Relaxed crystal structures

Hf6Rh16Si7 (Fm-3m), relaxed in r2SCAN:
{"group": "Fm-3m", "cell": {"a": 11.924}, "sites": [["Hf", "24e", 0.2988, 0, 0], ["Si", "4a", 0, 0, 0], ["Si", "24d", 0, 0.25, 0.25], ["Rh", "32f", 0.1177, 0.1177, 0.1177], ["Rh", "32f", 0.3381, 0.3381, 0.3381]]}

Hf2TiB4 (Immm), relaxed in r2SCAN:
{"group": "Immm", "cell": {"a": 3.407, "b": 14.497, "c": 3.132}, "sites": [["Ti", "2c", 0.5, 0.5, 0], ["Hf", "4g", 0, 0.1816, 0], ["B", "4g", 0, 0.3768, 0], ["B", "4h", 0, 0.4397, 0.5]]}

Hf6Ti7B16 (Immm), relaxed in r2SCAN:
{"group": "Immm", "cell": {"a": 3.372, "b": 3.108, "c": 60.492}, "sites": [["Ti", "2a", 0, 0, 0], ["Hf", "4j", 0, 0.5, 0.0437], ["Ti", "4j", 0.5, 0, 0.0751], ["Ti", "4i", 0.5, 0.5, 0.1147], ["Hf", "4i", 0, 0, 0.1461], ["Ti", "4j", 0, 0.5, 0.1898], ["Hf", "4i", 0, 0, 0.2335], ["B", "4i", 0.5, 0.5, 0.0144], ["B", "4j", 0.5, 0, 0.0296], ["B", "4j", 0, 0.5, 0.0867], ["B", "4i", 0, 0, 0.1031], ["B", "4i", 0.5, 0.5, 0.1603], ["B", "4j", 0.5, 0, 0.1753], ["B", "4j", 0.5, 0, 0.2043], ["B", "4i", 0.5, 0.5, 0.2193]]}

Hf6Ti7B16 (Imm2), relaxed in r2SCAN:
{"group": "Imm2", "cell": {"a": 3.385, "b": 3.113, "c": 59.899}, "sites": [["Hf", "2a", 0, 0, 0], ["Ti", "2b", 0, 0.5, 0.0431], ["Hf", "2b", 0.5, 0, 0.0747], ["Ti", "2a", 0.5, 0.5, 0.1174], ["Hf", "2a", 0, 0, 0.1486], ["Hf", "2b", 0, 0.5, 0.1942], ["Ti", "2a", 0, 0, 0.2373], ["Ti", "2a", 0.5, 0.5, 0.2667], ["Hf", "2b", 0.5, 0, 0.3099], ["Ti", "2a", 0.5, 0.5, 0.353], ["Hf", "2a", 0, 0, 0.3846], ["Ti", "2b", 0, 0.5, 0.4273], ["Ti", "2b", 0.5, 0, 0.4568], ["B", "2a", 0.5, 0.5, 0.0156], ["B", "2b", 0.5, 0, 0.0314], ["B", "2b", 0, 0.5, 0.0892], ["B", "2a", 0, 0, 0.1054], ["B", "2a", 0.5, 0.5, 0.1629], ["B", "2b", 0.5, 0, 0.1786], ["B", "2b", 0.5, 0, 0.2096], ["B", "2a", 0.5, 0.5, 0.2254], ["B", "2a", 0, 0, 0.2786], ["B", "2b", 0, 0.5, 0.2943], ["B", "2b", 0, 0.5, 0.3256], ["B", "2a", 0, 0, 0.3413], ["B", "2a", 0.5, 0.5, 0.3991], ["B", "2b", 0.5, 0, 0.4154], ["B", "2b", 0, 0.5, 0.4686], ["B", "2a", 0, 0, 0.4844]]}

Hf6Ta7B16 (Imm2), relaxed in r2SCAN:
{"group": "Imm2", "cell": {"a": 3.371, "b": 3.153, "c": 60.61}, "sites": [["Hf", "2a", 0, 0, 0], ["Ta", "2b", 0, 0.5, 0.0432], ["Hf", "2b", 0.5, 0, 0.0746], ["Ta", "2a", 0.5, 0.5, 0.1176], ["Hf", "2a", 0, 0, 0.1487], ["Hf", "2b", 0, 0.5, 0.1933], ["Ta", "2a", 0, 0, 0.2366], ["Ta", "2a", 0.5, 0.5, 0.2664], ["Hf", "2b", 0.5, 0, 0.3097], ["Ta", "2a", 0.5, 0.5, 0.353], ["Hf", "2a", 0, 0, 0.384], ["Ta", "2b", 0, 0.5, 0.4269], ["Ta", "2b", 0.5, 0, 0.4568], ["B", "2a", 0.5, 0.5, 0.0153], ["B", "2b", 0.5, 0, 0.0313], ["B", "2b", 0, 0.5, 0.0889], ["B", "2a", 0, 0, 0.1052], ["B", "2a", 0.5, 0.5, 0.1624], ["B", "2b", 0.5, 0, 0.1781], ["B", "2b", 0.5, 0, 0.2083], ["B", "2a", 0.5, 0.5, 0.2244], ["B", "2a", 0, 0, 0.2785], ["B", "2b", 0, 0.5, 0.2945], ["B", "2b", 0, 0.5, 0.3249], ["B", "2a", 0, 0, 0.3409], ["B", "2a", 0.5, 0.5, 0.398], ["B", "2b", 0.5, 0, 0.4146], ["B", "2b", 0, 0.5, 0.4687], ["B", "2a", 0, 0, 0.4848]]}

Hf6Ni7Be16 (Fm-3m), relaxed in r2SCAN:
{"group": "Fm-3m", "cell": {"a": 10.905}, "sites": [["Hf", "24e", 0.2873, 0, 0], ["Ni", "4a", 0, 0, 0], ["Ni", "24d", 0, 0.25, 0.25], ["Be", "32f", 0.127, 0.127, 0.127], ["Be", "32f", 0.3241, 0.3241, 0.3241]]}
